Relaxed structures from a DFT study of these cases:
- an N dangling bond (backed by three Si) with added H near the interface of Si3N4 on Si(111)
- an N dangling bond (backed by three Si) near the interface of Si3N4 on Si(111)

They can include metastable forms and reference structures, such as a clean host or a free molecule. Learned potentials proposed many of the starting structures, and made any amorphous part.

A periodic cell (H26N83Si172, charge +1), relaxed in r2SCAN:
281
Lattice="11.5491 0 0 0 13.3358 0 -0.9832 0.6514 26.3475" pbc="T T T"
Si 1.617 3.392 0.497
Si 7.436 6.513 0.463
Si 11.153 6.687 0.48
Si 3.627 6.93 0.57
Si 11.228 0.312 0.736
Si 5.28 3.603 0.711
Si 1.8 10.185 0.672
Si 5.697 10.211 0.725
Si 3.499 0.191 0.775
Si 9.334 10.238 0.932
Si 9.352 3.388 0.997
Si 7.498 0.187 1.156
Si 1.654 5.692 1.182
Si 11.33 9 1.281
Si 7.485 8.858 1.393
Si 5.45 5.764 1.532
Si 3.697 9.101 1.465
Si 1.581 12.4 1.496
Si 3.489 2.386 1.576
Si 7.266 2.482 1.607
Si 9.33 5.666 1.596
Si 5.472 12.41 1.552
Si 11.331 2.413 1.72
Si 9.44 12.421 1.808
Si 1.676 5.695 3.668
Si 11.331 9.019 3.731
Si 7.455 8.986 3.797
Si 3.643 9.057 3.823
Si 3.559 2.393 3.92
Si 7.389 2.425 3.945
Si 9.357 5.716 3.934
Si 5.517 5.752 3.894
Si 1.635 12.4 3.869
Si 5.489 12.414 3.892
Si 11.309 2.386 4.029
Si 9.43 12.394 4.087
Si 1.698 7.908 4.539
Si 3.569 4.624 4.635
Si 9.402 7.953 4.624
Si 3.575 11.276 4.615
Si 7.425 11.252 4.604
Si 1.672 1.261 4.75
Si 5.487 1.292 4.711
Si 9.332 1.309 4.75
Si 7.421 4.631 4.716
Si 11.322 4.633 4.653
Si 5.53 7.958 4.68
Si 11.336 11.215 4.691
Si 1.696 7.911 6.932
Si -0.255 4.612 7.019
Si 3.588 4.604 7.021
Si 9.38 7.943 6.987
Si 5.518 7.958 7.032
Si -0.233 11.273 7.028
Si 3.592 11.277 6.958
Si 7.413 11.279 6.977
Si 1.677 1.274 7.094
Si 5.512 1.29 7.06
Si 9.337 1.287 7.097
Si 7.443 4.62 7.058
Si 1.689 10.145 7.717
Si 9.352 10.177 7.713
Si 1.653 3.514 7.849
Si -0.235 6.829 7.759
Si 3.605 6.811 7.801
Si 7.438 6.844 7.795
Si 5.498 10.188 7.799
Si -0.266 13.515 7.843
Si 3.609 13.472 7.801
Si 5.529 3.514 7.859
Si 9.358 3.502 7.864
Si 7.404 13.491 7.866
Si 1.685 10.178 10.039
Si 9.349 10.178 10.035
Si -0.234 6.817 10.107
Si 7.417 6.83 10.143
Si 3.626 13.463 10.133
Si 1.64 3.52 10.224
Si 5.564 3.51 10.244
Si 9.342 3.48 10.241
Si 3.625 6.784 10.168
Si 5.495 10.188 10.162
Si -0.263 13.55 10.214
Si 7.395 13.484 10.259
Si -0.256 9.076 10.716
Si 3.604 2.36 10.825
Si 3.555 9.024 10.828
Si 7.444 9.066 10.839
Si 9.355 5.739 10.872
Si 1.685 12.393 10.871
Si 9.364 12.365 10.884
Si 1.68 5.755 11.007
Si -0.285 2.442 11.116
Si 5.548 5.722 11.102
Si 5.469 12.361 11.111
Si 7.44 2.35 11.159
Si -0.283 9.081 13.004
Si 3.59 2.355 13.12
Si 3.472 9.045 13.138
Si 9.354 5.805 13.192
Si 7.397 9.08 13.158
Si 9.367 12.344 13.207
Si 1.657 12.453 13.206
Si 1.77 5.808 13.396
Si 5.593 5.729 13.545
Si 7.458 2.312 13.636
Si -0.308 2.57 13.55
Si 5.392 12.322 13.551
Si 9.36 8.044 13.881
Si -0.213 11.255 13.884
Si 1.65 1.365 14.022
Si 5.43 8.081 13.978
Si 7.437 11.244 14.027
Si 3.636 4.484 14.078
Si 1.525 8.063 14.071
Si -0.254 5.033 14.202
Si 3.376 11.126 14.154
Si 9.518 1.069 14.287
Si 5.303 1.221 14.32
Si 7.633 4.658 14.339
H 7.61 11.036 15.506
N 9.674 8.218 15.605
N 5.372 8.67 15.613
N 0.127 11.229 15.633
N 1.933 1.459 15.736
N 3.522 3.886 15.686
H 7.117 2.131 15.79
N -0.542 5.87 15.826
N 1.034 8.434 15.803
N 2.985 10.457 15.805
N 9.821 13.591 15.861
N 8.094 4.802 16.041
H 9.376 9.12 15.969
N 4.758 1.241 16.06
H 6.089 8.278 16.22
Si 3.318 2.252 16.303
Si -0.423 7.612 16.311
Si 1.313 10.113 16.315
H 1.504 0.793 16.381
Si 9.722 5.005 16.639
Si 4.285 9.56 16.583
H -0.3 3.164 16.66
Si -0.611 12.405 16.655
N 7.164 2.23 16.806
N 10.281 3.384 16.863
Si 8.745 13.381 17.201
Si 5.921 1.16 17.349
Si 7.11 3.931 17.26
Si 4.024 4.399 17.267
N 7.017 13.008 17.281
N 5.631 4.595 17.512
H 3.226 7.645 17.516
H 3.461 12.446 17.507
H 8.191 7.876 17.561
N 5.197 10.605 17.623
H 2.002 5.448 17.66
N 9.646 11.917 17.675
N 0.613 13.072 17.737
N 3.678 8.517 17.789
N 3.239 2.882 17.886
N 2.942 5.542 18.03
N 0.995 10.413 18.025
Si 6.627 11.467 17.955
N 10.849 8.158 18.055
H 0.268 0.571 18.206
N 9.58 5.803 18.166
Si 9.65 2.717 18.296
N 9.37 1.043 18.447
Si 9.292 7.428 18.405
N 7.839 10.372 18.548
N 3.195 12.199 18.458
N 8.171 3.605 18.646
Si 1.525 11.959 18.703
H 10.121 5.383 18.916
N 5.107 1.417 18.993
Si 0.096 9.342 19.04
Si 4.358 11.124 19.081
H 0.167 3.489 19.17
Si 9.249 11.228 19.155
Si 4.455 8.371 19.295
Si 3.734 2.567 19.446
N -0.594 2.881 19.447
N 6.149 8.129 19.386
H 7.311 1.033 19.535
N 5.865 12.037 19.486
Si 3.08 5.579 19.74
Si 7.388 9.239 19.694
H 1.641 1.682 19.922
Si 8.685 0.675 19.956
N 8.497 7.778 20.013
N 10.349 10.164 20.018
N 3.723 7.125 20.146
Si 7.795 4.187 20.173
N 4.144 9.835 20.233
Si 5.577 13.655 20.194
N 4.06 4.159 20.271
N 6.604 5.421 20.284
H 6.188 11.445 20.257
N 8.583 12.333 20.347
N 1.201 9.007 20.351
N 1.528 11.973 20.436
N 2.437 1.966 20.489
N 1.532 6.112 20.53
Si 6.836 7.013 20.483
Si 2.214 7.689 20.831
H 9.104 7.868 20.837
N 9.29 4.529 20.936
Si 10.382 3.159 21.022
N 9.164 1.818 21.161
N 6.774 3.248 21.233
Si 5.503 4.419 21.225
N 7.217 9.984 21.214
N 4.406 12.938 21.27
Si 1.382 10.493 21.371
N 6.567 0.679 21.573
Si 2.785 12.522 21.619
N 0.363 3.907 21.79
Si 10.252 10.081 21.804
Si 7.835 11.563 21.796
Si 0.689 5.569 21.911
Si 7.616 1.984 21.986
Si 3.785 9.661 22.035
N 6.539 7.372 22.148
Si 2.069 1.969 22.208
N 2.763 10.946 22.328
N 2.761 8.268 22.37
Si 9.435 5.043 22.527
N -0.816 6.195 22.535
N 0.186 10.421 22.528
Si 6.622 8.991 22.554
Si 5.513 13.149 22.592
N 9.194 11.159 22.651
N 9.631 8.684 22.762
N 2.442 13.685 22.76
N 5.187 5.005 22.866
N 5.109 9.598 23.047
N 6.59 11.924 23.031
H 2.652 5.501 23.074
N 0.598 1.909 23.191
N 3.337 2.702 23.239
N 8.065 5.521 23.321
N 1.73 5.891 23.273
N 9.956 3.603 23.385
Si 6.464 6.121 23.398
Si 0.107 3.517 23.492
N 7.819 1.907 23.675
Si 10.513 7.464 23.665
Si 2.011 7.546 23.777
Si 8.946 9.897 23.824
Si 3.303 1.086 24.029
Si 4.39 3.866 24.002
N 4.97 13.918 24.017
N 0.459 8.199 24.133
N 7.313 9.541 24.081
Si 5.979 10.676 24.087
Si 0.236 9.936 24.194
Si 6.364 1.542 24.573
Si 9.134 2.672 24.59
Si 0.589 1.704 24.903
N 5.612 3.005 24.861
N 10.216 10.138 24.927
Si 8.364 5.712 25.01
H 3.952 7.935 24.982
H 2.071 11.185 24.995
N 9.696 6.881 25.135
N 0.637 3.488 25.16
H 6.293 3.68 25.207
N 6.738 6.46 25.154
N 2.991 7.672 25.174
H 4.968 12.268 25.235
H 3.303 5.529 25.332
N 1.165 10.833 25.279
H 10.168 11.063 25.339
N 2.17 0.995 25.38
N 10.353 1.468 25.35
N 3.864 4.689 25.395
N 5.076 11.263 25.382
N 8.554 4.042 25.59
H 7.687 13.343 25.605
H 8.172 11.274 25.836
N 7.076 0.77 25.867

A periodic cell (H26N83Si172, net moment 1 μB), relaxed in r2SCAN:
281
Lattice="11.5491 0 0 0 13.3358 0 -0.9832 0.6514 26.3475" pbc="T T T"
Si 1.608 3.391 0.505
Si 7.424 6.516 0.469
Si 11.144 6.693 0.491
Si 3.613 6.936 0.582
Si 11.224 0.314 0.744
Si 5.27 3.615 0.727
Si 1.783 10.188 0.678
Si 5.687 10.21 0.729
Si 3.499 0.191 0.779
Si 9.321 10.243 0.943
Si 9.348 3.387 1
Si 7.494 0.197 1.178
Si 1.644 5.693 1.189
Si 11.318 9.002 1.296
Si 7.475 8.857 1.398
Si 5.44 5.775 1.543
Si 3.685 9.109 1.468
Si 1.578 12.403 1.5
Si 3.482 2.387 1.58
Si 7.26 2.492 1.621
Si 9.32 5.667 1.596
Si 5.472 12.41 1.558
Si 11.325 2.414 1.726
Si 9.438 12.425 1.818
Si 1.671 5.694 3.672
Si 11.323 9.021 3.738
Si 7.448 8.987 3.801
Si 3.636 9.061 3.827
Si 3.555 2.395 3.923
Si 9.353 5.717 3.936
Si 5.511 5.758 3.903
Si 1.631 12.404 3.873
Si 5.485 12.415 3.9
Si 7.386 2.431 3.956
Si 11.304 2.387 4.035
Si 9.426 12.396 4.097
Si 1.694 7.906 4.536
Si 3.568 4.626 4.633
Si 9.399 7.954 4.622
Si 7.423 11.25 4.603
Si 3.572 11.277 4.614
Si 1.671 1.262 4.748
Si 5.486 1.292 4.711
Si 7.419 4.634 4.717
Si 11.319 4.634 4.652
Si 5.525 7.962 4.681
Si 11.336 11.216 4.691
Si 9.33 1.311 4.752
Si 1.696 7.91 6.93
Si -0.253 4.613 7.018
Si 3.591 4.602 7.018
Si 9.38 7.943 6.986
Si 5.518 7.958 7.032
Si -0.23 11.274 7.028
Si 3.592 11.278 6.957
Si 7.416 11.279 6.978
Si 1.679 1.274 7.093
Si 5.513 1.29 7.059
Si 9.338 1.287 7.099
Si 7.445 4.622 7.058
Si 1.693 10.142 7.711
Si 9.357 10.176 7.709
Si 1.657 3.513 7.842
Si -0.232 6.829 7.752
Si 3.607 6.809 7.793
Si 7.441 6.845 7.789
Si 5.501 10.187 7.795
Si -0.262 13.515 7.838
Si 3.612 13.471 7.794
Si 5.534 3.513 7.852
Si 9.362 3.502 7.859
Si 7.408 13.489 7.861
Si 1.691 10.176 10.034
Si 9.355 10.176 10.032
Si -0.229 6.816 10.1
Si 7.423 6.829 10.136
Si 3.632 13.46 10.127
Si 1.648 3.518 10.218
Si 5.573 3.507 10.236
Si 9.349 3.477 10.235
Si 3.631 6.781 10.161
Si 5.5 10.186 10.157
Si -0.255 13.549 10.209
Si 7.402 13.481 10.255
Si -0.248 9.073 10.709
Si 3.613 2.357 10.814
Si 3.561 9.021 10.82
Si 7.45 9.063 10.831
Si 9.362 5.735 10.863
Si 1.694 12.39 10.866
Si 9.374 12.364 10.878
Si 1.687 5.753 10.997
Si -0.276 2.44 11.107
Si 5.557 5.718 11.09
Si 5.476 12.357 11.104
Si 7.45 2.347 11.152
Si -0.276 9.079 12.998
Si 3.6 2.352 13.109
Si 3.478 9.041 13.132
Si 9.364 5.801 13.183
Si 7.401 9.077 13.15
Si 9.379 12.339 13.201
Si 1.669 12.45 13.203
Si 1.777 5.804 13.386
Si -0.298 2.565 13.54
Si 5.602 5.726 13.531
Si 5.403 12.314 13.543
Si 7.471 2.307 13.629
Si 9.366 8.041 13.868
Si -0.201 11.252 13.883
Si 1.662 1.364 14.015
Si 5.434 8.076 13.975
Si 7.449 11.24 14.021
Si 3.646 4.483 14.063
Si 1.531 8.059 14.066
Si -0.246 5.028 14.196
Si 3.385 11.121 14.153
Si 9.532 1.064 14.282
Si 5.312 1.214 14.308
Si 7.641 4.657 14.33
H 7.632 11.034 15.496
N 9.675 8.213 15.595
N 5.367 8.651 15.613
N 0.14 11.225 15.634
N 1.939 1.468 15.732
N 3.533 3.89 15.675
H 7.118 2.161 15.78
N -0.535 5.864 15.826
N 1.037 8.429 15.802
N 2.993 10.452 15.805
N 9.848 13.598 15.867
N 4.761 1.235 16.049
N 8.097 4.81 16.037
H 9.375 9.114 15.957
H 6.097 8.277 16.215
Si 3.33 2.257 16.292
Si -0.424 7.608 16.303
Si 1.323 10.106 16.315
H 1.527 0.788 16.373
Si 9.723 5.005 16.636
Si 4.295 9.557 16.587
H -0.312 3.147 16.655
Si -0.593 12.405 16.655
N 7.151 2.257 16.796
N 10.278 3.385 16.88
Si 8.756 13.37 17.189
Si 5.93 1.162 17.33
Si 7.103 3.95 17.256
Si 4.028 4.409 17.256
N 7.037 13.02 17.252
N 5.631 4.628 17.512
H 3.211 7.65 17.514
H 8.168 7.857 17.536
N 5.225 10.578 17.62
H 3.47 12.505 17.564
H 1.993 5.436 17.654
N 9.665 11.923 17.68
N 0.631 13.062 17.746
N 3.658 8.523 17.788
N 3.258 2.888 17.877
N 2.933 5.542 18.023
N 10.833 8.154 18.046
N 0.991 10.399 18.029
Si 6.615 11.507 18.002
H 0.302 0.572 18.206
N 9.576 5.804 18.164
Si 9.635 2.722 18.306
Si 9.269 7.43 18.39
N 9.329 1.049 18.451
N 7.846 10.375 18.535
N 3.196 12.178 18.487
N 8.159 3.612 18.649
Si 1.533 11.936 18.708
H 10.174 5.417 18.888
N 5.128 1.449 18.997
Si 0.081 9.331 19.034
Si 4.43 11.147 19.071
Si 9.246 11.215 19.144
H 0.177 3.428 19.19
Si 4.432 8.391 19.295
Si 3.769 2.579 19.433
N 6.123 8.139 19.38
N 5.856 12.078 19.445
H 7.283 0.945 19.546
N -0.612 2.857 19.467
Si 3.077 5.581 19.731
Si 7.348 9.265 19.682
H 1.758 1.519 19.935
Si 8.708 0.649 19.968
N 8.473 7.789 19.993
N 10.345 10.155 20.015
N 3.708 7.131 20.138
Si 5.733 13.641 20.104
Si 7.797 4.208 20.172
N 4.117 9.851 20.242
N 4.062 4.171 20.271
N 6.602 5.436 20.279
N 8.592 12.323 20.347
N 1.178 8.985 20.353
N 2.486 1.97 20.485
N 1.525 6.098 20.531
Si 6.825 7.031 20.474
N 1.503 11.956 20.454
Si 2.201 7.674 20.829
H 9.082 7.882 20.814
N 9.293 4.527 20.941
Si 10.373 3.15 21.04
N 9.136 1.807 21.165
N 6.779 3.276 21.239
Si 5.502 4.439 21.223
N 7.206 9.949 21.222
H 4.817 11.794 21.159
N 4.436 12.726 21.333
Si 1.346 10.457 21.372
N 6.49 0.743 21.594
Si 7.791 11.522 21.748
Si 2.713 12.478 21.665
N 0.382 3.89 21.796
Si 10.222 10.068 21.798
Si 0.692 5.558 21.918
Si 7.599 2.008 21.996
Si 3.759 9.636 22.039
N 6.527 7.368 22.148
Si 2.078 2.015 22.196
N 2.747 8.246 22.37
N 2.715 10.91 22.358
Si 9.432 5.042 22.532
N -0.813 6.182 22.546
N 0.153 10.413 22.529
Si 6.607 8.985 22.553
N 9.155 11.144 22.629
Si 5.549 13.178 22.655
N 2.509 13.73 22.719
N 9.614 8.67 22.764
N 5.182 5.019 22.866
N 5.092 9.609 23.041
N 6.591 11.926 23.03
H 2.655 5.508 23.077
N 0.609 1.894 23.192
N 3.334 2.733 23.247
N 8.066 5.522 23.328
N 1.729 5.884 23.28
N 9.956 3.582 23.365
Si 6.466 6.126 23.401
Si 0.109 3.504 23.497
N 7.812 1.914 23.681
Si 10.502 7.459 23.67
Si 1.998 7.541 23.787
Si 8.924 9.893 23.815
N 4.972 0.619 24.042
Si 3.305 1.122 24.039
Si 4.387 3.897 24.011
N 0.447 8.198 24.132
N 7.292 9.535 24.082
Si 5.968 10.674 24.089
Si 0.212 9.934 24.197
Si 6.37 1.583 24.603
Si 9.138 2.669 24.596
Si 0.585 1.697 24.909
N 5.614 3.042 24.868
N 10.191 10.136 24.918
Si 8.361 5.715 25.023
H 3.945 7.912 24.99
H 2.064 11.148 25.007
N 9.691 6.883 25.14
N 0.629 3.482 25.162
H 6.281 3.723 25.229
N 6.732 6.46 25.155
N 2.975 7.679 25.18
N 10.349 1.461 25.347
N 1.141 10.835 25.279
H 4.98 12.278 25.257
N 2.171 0.993 25.375
N 3.854 4.705 25.405
H 3.27 5.53 25.35
H 10.14 11.048 25.354
N 5.065 11.269 25.38
N 8.562 4.041 25.589
H 7.685 13.368 25.616
H 8.156 11.276 25.844
N 7.077 0.796 25.885

A periodic cell (H26N83Si172, charge -1), relaxed in r2SCAN:
281
Lattice="11.5491 0 0 0 13.3358 0 -0.9832 0.6514 26.3475" pbc="T T T"
Si 1.614 3.387 0.486
Si 7.433 6.499 0.46
Si 11.144 6.685 0.468
Si 3.618 6.922 0.567
Si 11.224 0.309 0.724
Si 5.28 3.594 0.698
Si 1.784 10.182 0.652
Si 3.488 0.182 0.764
Si 5.659 10.186 0.765
Si 9.306 10.235 0.929
Si 9.346 3.387 1.007
Si 7.491 0.175 1.135
Si 1.645 5.686 1.176
Si 11.31 9.005 1.24
Si 7.468 8.846 1.407
Si 5.444 5.755 1.527
Si 3.662 9.086 1.482
Si 1.571 12.393 1.491
Si 3.486 2.379 1.566
Si 7.26 2.469 1.6
Si 9.327 5.665 1.603
Si 5.462 12.403 1.552
Si 11.327 2.407 1.717
Si 9.432 12.419 1.798
Si 1.672 5.689 3.663
Si 11.322 9.013 3.707
Si 3.625 9.046 3.833
Si 7.449 8.977 3.803
Si 3.558 2.386 3.911
Si 7.387 2.416 3.939
Si 5.513 5.745 3.888
Si 9.355 5.715 3.936
Si 1.63 12.393 3.862
Si 5.484 12.412 3.89
Si 11.307 2.378 4.025
Si 9.426 12.388 4.078
Si 1.681 7.901 4.543
Si 3.566 4.617 4.632
Si 9.401 7.95 4.627
Si 7.42 11.247 4.604
Si 3.57 11.27 4.615
Si 1.671 1.254 4.747
Si 5.485 1.287 4.713
Si 9.33 1.301 4.749
Si 7.419 4.622 4.713
Si 11.319 4.626 4.654
Si 5.521 7.951 4.681
Si 11.331 11.205 4.684
Si 1.689 7.904 6.933
Si -0.253 4.604 7.02
Si 3.589 4.596 7.018
Si 9.381 7.937 6.988
Si 5.515 7.95 7.031
Si -0.233 11.265 7.022
Si 3.592 11.272 6.957
Si 7.413 11.274 6.976
Si 1.68 1.266 7.091
Si 5.513 1.284 7.06
Si 9.338 1.279 7.097
Si 7.443 4.612 7.056
Si 1.689 10.139 7.72
Si 9.352 10.171 7.715
Si -0.237 6.82 7.764
Si 3.601 6.804 7.8
Si 7.437 6.837 7.793
Si 5.498 10.181 7.802
Si -0.263 13.507 7.844
Si 3.612 13.465 7.804
Si 1.656 3.506 7.851
Si 5.53 3.506 7.863
Si 9.359 3.494 7.868
Si 7.406 13.484 7.872
Si 1.691 10.173 10.041
Si 9.352 10.171 10.036
Si -0.231 6.809 10.108
Si 7.418 6.822 10.139
Si 3.636 13.456 10.136
Si 1.65 3.511 10.227
Si 5.571 3.499 10.248
Si 9.347 3.469 10.245
Si 3.626 6.777 10.166
Si 5.498 10.183 10.165
Si -0.255 13.542 10.214
Si 7.401 13.477 10.266
Si -0.25 9.069 10.715
Si 3.612 2.35 10.841
Si 3.56 9.016 10.833
Si 7.446 9.057 10.842
Si 9.356 5.731 10.872
Si 1.696 12.389 10.879
Si 9.372 12.356 10.888
Si 1.684 5.747 11.011
Si -0.275 2.435 11.118
Si 5.549 5.713 11.099
Si 5.475 12.354 11.125
Si 7.447 2.341 11.176
Si -0.273 9.073 13.001
Si 3.608 2.338 13.138
Si 3.478 9.037 13.143
Si 9.354 5.803 13.188
Si 7.398 9.073 13.159
Si 9.386 12.337 13.209
Si 1.679 12.45 13.214
Si 1.777 5.801 13.398
Si -0.293 2.571 13.549
Si 5.592 5.72 13.536
Si 5.404 12.309 13.568
Si 7.47 2.297 13.657
Si 9.367 8.045 13.877
Si -0.189 11.247 13.881
Si 1.664 1.363 14.041
Si 5.432 8.067 13.987
Si 7.455 11.236 14.029
Si 3.64 4.472 14.083
Si 1.531 8.057 14.078
Si -0.252 5.035 14.199
Si 3.39 11.11 14.173
Si 9.544 1.065 14.287
Si 7.629 4.657 14.334
Si 5.311 1.199 14.362
H 7.644 11.015 15.495
N 9.683 8.227 15.592
N 5.361 8.619 15.622
N 0.172 11.22 15.614
N 1.947 1.462 15.749
N 3.527 3.883 15.688
H 7.037 2.199 15.798
N -0.547 5.878 15.805
N 1.038 8.424 15.796
N 3.004 10.429 15.8
N 9.88 13.59 15.834
N 8.07 4.844 16.026
H 9.358 9.112 15.972
N 4.764 1.222 16.087
H 6.073 8.22 16.231
Si 3.339 2.25 16.327
Si -0.423 7.616 16.32
Si 1.336 10.098 16.327
H 1.514 0.8 16.401
H -0.325 3.193 16.642
Si 9.702 5.028 16.618
Si 4.307 9.543 16.616
Si -0.574 12.392 16.64
N 7.103 2.307 16.808
N 10.245 3.401 16.803
N 7.076 13.04 17.188
Si 8.791 13.356 17.173
Si 7.074 3.989 17.265
Si 4.011 4.425 17.275
Si 5.948 1.159 17.397
N 5.611 4.698 17.494
H 3.213 7.627 17.538
H 8.194 7.9 17.54
H 3.474 12.483 17.533
N 5.238 10.545 17.629
N 9.673 11.887 17.616
H 1.963 5.42 17.697
N 0.63 13.063 17.733
N 3.653 8.507 17.797
N 3.26 2.899 17.896
N 2.91 5.549 18.037
N 10.85 8.147 18.046
N 0.981 10.394 18.02
Si 6.609 11.537 17.974
N 9.576 5.821 18.139
H 0.244 0.538 18.214
Si 9.619 2.744 18.25
N 9.377 1.075 18.389
Si 9.274 7.444 18.407
N 3.179 12.155 18.446
N 8.158 3.649 18.63
N 7.832 10.429 18.593
Si 1.534 11.935 18.704
H 10.103 5.391 18.891
N 5.149 1.5 19.052
H 0.175 3.508 19.098
Si 0.087 9.33 19.051
Si 4.44 11.191 19.102
Si 9.281 11.253 19.143
N 5.769 12.237 19.248
Si 4.453 8.408 19.3
N -0.612 2.942 19.385
N 6.142 8.142 19.375
Si 3.777 2.587 19.46
H 7.367 1.014 19.595
Si 3.082 5.599 19.749
Si 7.355 9.283 19.718
Si 8.771 0.667 19.939
H 1.731 1.566 19.932
N 8.487 7.774 19.997
N 10.349 10.132 20.002
N 3.721 7.144 20.143
Si 7.8 4.226 20.167
N 4.154 9.86 20.244
Si 5.595 13.625 20.206
N 4.062 4.186 20.279
N 6.595 5.447 20.269
N 8.827 12.375 20.324
N 1.198 9.006 20.361
N 1.528 11.967 20.439
N 2.464 1.989 20.495
N 1.534 6.124 20.541
Si 6.825 7.041 20.485
Si 2.22 7.701 20.837
H 9.097 7.878 20.814
N 9.298 4.569 20.925
Si 10.382 3.196 20.962
H 6.595 11.984 20.954
N 9.185 1.865 21.139
N 6.809 3.296 21.237
Si 5.516 4.434 21.218
N 7.284 9.839 21.296
N 4.425 12.87 21.291
Si 1.357 10.496 21.376
N 6.485 0.78 21.642
Si 2.804 12.491 21.625
Si 7.681 11.55 21.748
N 0.333 3.928 21.777
Si 10.189 10.126 21.788
Si 0.673 5.587 21.908
Si 7.617 2 21.974
Si 3.798 9.671 22.03
Si 2.087 1.954 22.203
N 6.504 7.339 22.168
N 2.763 8.263 22.379
N 2.734 10.924 22.352
Si 9.438 5.055 22.526
N -0.826 6.222 22.534
N 0.137 10.455 22.516
Si 6.62 8.954 22.599
N 9.103 11.18 22.625
Si 5.54 13.089 22.619
N 9.619 8.708 22.784
N 2.437 13.673 22.754
N 5.186 4.982 22.875
H 2.623 5.504 23.098
N 5.1 9.582 23.074
N 0.607 1.924 23.182
N 3.333 2.692 23.249
N 6.597 11.929 23.242
N 8.061 5.513 23.327
N 1.702 5.898 23.288
N 9.96 3.645 23.427
Si 6.454 6.102 23.397
Si 0.103 3.528 23.478
N 7.825 1.933 23.676
Si 10.497 7.493 23.658
Si 1.993 7.562 23.773
Si 8.899 9.932 23.81
Si 3.308 1.066 24.023
Si 4.396 3.845 23.998
N 4.952 13.895 24.046
N 0.443 8.225 24.14
N 7.294 9.495 24.147
Si 5.96 10.647 24.147
Si 0.196 9.964 24.172
Si 6.358 1.52 24.55
Si 9.128 2.685 24.589
Si 0.593 1.711 24.889
N 5.611 2.986 24.875
N 10.183 10.193 24.922
Si 8.363 5.707 25.004
H 3.92 7.998 24.977
H 2.066 11.161 24.982
N 9.691 6.878 25.137
N 0.646 3.49 25.158
H 6.306 3.663 25.188
N 6.733 6.439 25.167
N 2.979 7.669 25.177
H 4.866 12.188 25.247
H 3.341 5.545 25.317
N 1.149 10.839 25.269
H 10.147 11.14 25.283
N 2.16 0.986 25.377
N 10.361 1.475 25.353
N 3.869 4.684 25.39
N 4.986 11.188 25.43
N 8.546 4.047 25.611
H 7.619 13.286 25.578
H 8.117 11.281 25.846
N 7.085 0.765 25.858
